Relaxed crystal structures

Lu2MoO6 (C2/c), relaxed in r2SCAN+U:
{"group": "C2/c", "cell": {"a": 16.199, "b": 10.863, "c": 5.258, "beta": 108.66}, "sites": [["Lu", "4e", 0, 0.1054, 0.25], ["Lu", "4e", 0, 0.6378, 0.25], ["Lu", "8f", 0.1666, 0.1162, 0.8763], ["Mo", "8f", 0.1551, 0.3611, 0.4371], ["O", "8f", 0.1063, 0.281, 0.1248], ["O", "8f", 0.071, 0.2339, 0.5793], ["O", "8f", 0.0794, 0.4703, 0.4871], ["O", "8f", 0.2383, 0.4495, 0.3622], ["O", "8f", 0.2285, 0.2957, 0.7449], ["O", "8f", 0.0913, 0.0207, 0.0792]]}

Lu2Mo2O7 (I41/a), relaxed in r2SCAN+U:
{"group": "I4_1/a", "origin": 2, "cell": {"a": 7.221, "c": 10.179}, "sites": [["Lu", "8c", 0, 0, 0], ["Mo", "8d", 0, 0, 0.5], ["O", "4a", 0, 0.25, 0.125], ["O", "8e", 0, 0.25, 0.4102], ["O", "16f", 0.212, 0.0302, 0.6343]]}

Ba2CaMoO6 (I4/m), relaxed in r2SCAN+U:
{"group": "I4/m", "cell": {"a": 5.918, "c": 8.429}, "sites": [["Ba", "4d", 0, 0.5, 0.25], ["Ca", "2b", 0, 0, 0.5], ["Mo", "2a", 0, 0, 0], ["O", "4e", 0, 0, 0.2283], ["O", "8h", 0.1997, 0.256, 0]]}

La7Mo7O30 (P-1), relaxed in r2SCAN+U:
{"group": "P-1", "cell": {"a": 6.863, "b": 10.034, "c": 10.128, "alpha": 114.68, "beta": 103.11, "gamma": 102.34}, "sites": [["La", "1a", 0, 0, 0], ["La", "2i", 0.1167, 0.5719, 0.7657], ["La", "2i", 0.3466, 0.2299, 0.8099], ["La", "2i", 0.4606, 0.8208, 0.572], ["Mo", "1d", 0.5, 0, 0], ["Mo", "2i", 0.0242, 0.1762, 0.3817], ["Mo", "2i", 0.1537, 0.7855, 0.1717], ["Mo", "2i", 0.3661, 0.3873, 0.2115], ["O", "2i", 0.0244, 0.9435, 0.2251], ["O", "2i", 0.0258, 0.6483, 0.5235], ["O", "2i", 0.0482, 0.3353, 0.7882], ["O", "2i", 0.0842, 0.2941, 0.0639], ["O", "2i", 0.2049, 0.9519, 0.6158], ["O", "2i", 0.2091, 0.8591, 0.8303], ["O", "2i", 0.2113, 0.2229, 0.2821], ["O", "2i", 0.2418, 0.1994, 0.5355], ["O", "2i", 0.2672, 0.6633, 0.0448], ["O", "2i", 0.2964, 0.5382, 0.3437], ["O", "2i", 0.3777, 0.9701, 0.1407], ["O", "2i", 0.3811, 0.1749, 0.031], ["O", "2i", 0.3945, 0.8645, 0.3501], ["O", "2i", 0.4057, 0.6241, 0.6672], ["O", "2i", 0.484, 0.5114, 0.8609]]}

Sm7Mo7O30 (R-3), relaxed in r2SCAN+U:
{"group": "R-3", "cell": {"a": 16.732, "c": 6.757}, "sites": [["Sm", "3a", 0, 0, 0], ["Sm", "18f", 0.7814, 0.9878, 0.3251], ["Mo", "3b", 0, 0, 0.5], ["Mo", "18f", 0.1963, 0.0097, 0.1737], ["O", "18f", 0.2353, 0.0946, 0.3734], ["O", "18f", 0.2934, 0.0496, 0.0014], ["O", "18f", 0.173, 0.1179, 0.0471], ["O", "18f", 0.2126, 0.928, 0.3081], ["O", "18f", 0.0418, 0.1104, 0.2975]]}

Gd7Mo7O30 (R-3), relaxed in r2SCAN+U:
{"group": "R-3", "cell": {"a": 16.643, "c": 6.746}, "sites": [["Gd", "3a", 0, 0, 0], ["Gd", "18f", 0.7816, 0.9882, 0.3225], ["Mo", "3b", 0, 0, 0.5], ["Mo", "18f", 0.1968, 0.0099, 0.1745], ["O", "18f", 0.2338, 0.0939, 0.3771], ["O", "18f", 0.2945, 0.0509, 0.0018], ["O", "18f", 0.174, 0.1186, 0.048], ["O", "18f", 0.2139, 0.9278, 0.3061], ["O", "18f", 0.0432, 0.1107, 0.2951]]}

Cm7Mo7O30 (R-3), relaxed in r2SCAN+U:
{"group": "R-3", "cell": {"a": 16.822, "c": 6.793}, "sites": [["Cm", "3a", 0, 0, 0], ["Cm", "18f", 0.7815, 0.9877, 0.3246], ["Mo", "3b", 0, 0, 0.5], ["Mo", "18f", 0.1963, 0.0094, 0.1738], ["O", "18f", 0.2355, 0.0946, 0.3712], ["O", "18f", 0.2931, 0.0497, 0.003], ["O", "18f", 0.1734, 0.118, 0.0453], ["O", "18f", 0.2122, 0.928, 0.3071], ["O", "18f", 0.0414, 0.1104, 0.2989]]}

GdMoO4 (C2/c), relaxed in r2SCAN+U:
{"group": "I2/a", "cell": {"a": 5.35, "b": 11.126, "c": 5.086, "beta": 95.43}, "sites": [["Gd", "4e", 0.25, 0.1179, 0], ["Mo", "4e", 0.25, 0.6505, 0], ["O", "8f", 0.0112, 0.7161, 0.2127], ["O", "8f", 0.8948, 0.4553, 0.2513]]}

Nd7Mo7O30 (R-3), relaxed in r2SCAN+U:
{"group": "R-3", "cell": {"a": 16.893, "c": 6.801}, "sites": [["Nd", "3a", 0, 0, 0], ["Nd", "18f", 0.7815, 0.987, 0.3271], ["Mo", "3b", 0, 0, 0.5], ["Mo", "18f", 0.196, 0.0093, 0.1728], ["O", "18f", 0.2371, 0.0952, 0.3675], ["O", "18f", 0.2922, 0.0484, 0.0031], ["O", "18f", 0.1725, 0.1173, 0.0444], ["O", "18f", 0.2105, 0.9278, 0.3089], ["O", "18f", 0.0397, 0.1099, 0.3008]]}

Sm7Mo7O30 (P-1), relaxed in r2SCAN+U:
{"group": "P-1", "cell": {"a": 6.739, "b": 9.818, "c": 9.934, "alpha": 114.91, "beta": 103.07, "gamma": 102.02}, "sites": [["Sm", "1a", 0, 0, 0], ["Sm", "2i", 0.1126, 0.5691, 0.7632], ["Sm", "2i", 0.3439, 0.2271, 0.8041], ["Sm", "2i", 0.4669, 0.8201, 0.5702], ["Mo", "1d", 0.5, 0, 0], ["Mo", "2i", 0.022, 0.1749, 0.3813], ["Mo", "2i", 0.1528, 0.7818, 0.1683], ["Mo", "2i", 0.3691, 0.3886, 0.2137], ["O", "2i", 0.012, 0.9394, 0.22], ["O", "2i", 0.0162, 0.6417, 0.517], ["O", "2i", 0.0546, 0.3395, 0.7913], ["O", "2i", 0.0779, 0.2967, 0.0695], ["O", "2i", 0.2169, 0.9512, 0.6179], ["O", "2i", 0.2034, 0.854, 0.8316], ["O", "2i", 0.2176, 0.2187, 0.2817], ["O", "2i", 0.2429, 0.193, 0.5359], ["O", "2i", 0.279, 0.665, 0.0407], ["O", "2i", 0.2945, 0.5419, 0.3509], ["O", "2i", 0.3763, 0.9768, 0.1463], ["O", "2i", 0.374, 0.1756, 0.0248], ["O", "2i", 0.3947, 0.8623, 0.3515], ["O", "2i", 0.3988, 0.6295, 0.6691], ["O", "2i", 0.4781, 0.5002, 0.8523]]}

Sm7Mo7O30 (P-1), relaxed in r2SCAN+U:
{"group": "P-1", "cell": {"a": 6.659, "b": 6.489, "c": 14.689, "alpha": 86.34, "beta": 77.01, "gamma": 65.87}, "sites": [["Sm", "1e", 0.5, 0.5, 0], ["Sm", "2i", 0.5831, 0.013, 0.8678], ["Sm", "2i", 0.1937, 0.5121, 0.5795], ["Sm", "2i", 0.8458, -0.0014, 0.2739], ["Mo", "1a", 0, 0, 0], ["Mo", "2i", 0.6084, 0.4827, 0.7176], ["Mo", "2i", 0.2873, 0.0104, 0.407], ["Mo", "2i", 0.9079, 0.4493, 0.1361], ["O", "2i", 0.5217, 0.7866, 0.7499], ["O", "2i", 0.5257, 0.5441, 0.6058], ["O", "2i", 0.9137, 0.3856, 0.6877], ["O", "2i", 0.5166, 0.4216, 0.8476], ["O", "2i", 0.1655, 0.2856, 0.4676], ["O", "2i", 0.3826, 0.8171, 0.2881], ["O", "2i", 0.5958, 0.8964, 0.3923], ["O", "2i", 0.227, 0.8312, 0.4886], ["O", "2i", 0.8023, 0.7511, 0.15], ["O", "2i", 0.8765, 0.3671, 0.0247], ["O", "2i", 0.1969, 0.3796, 0.124], ["O", "2i", 0.7782, 0.4059, 0.2554], ["O", "2i", 0.3613, 0.8927, 0.9867], ["O", "2i", 0.9716, 0.9345, 0.8628], ["O", "2i", 0.0424, 0.1317, 0.3474]]}
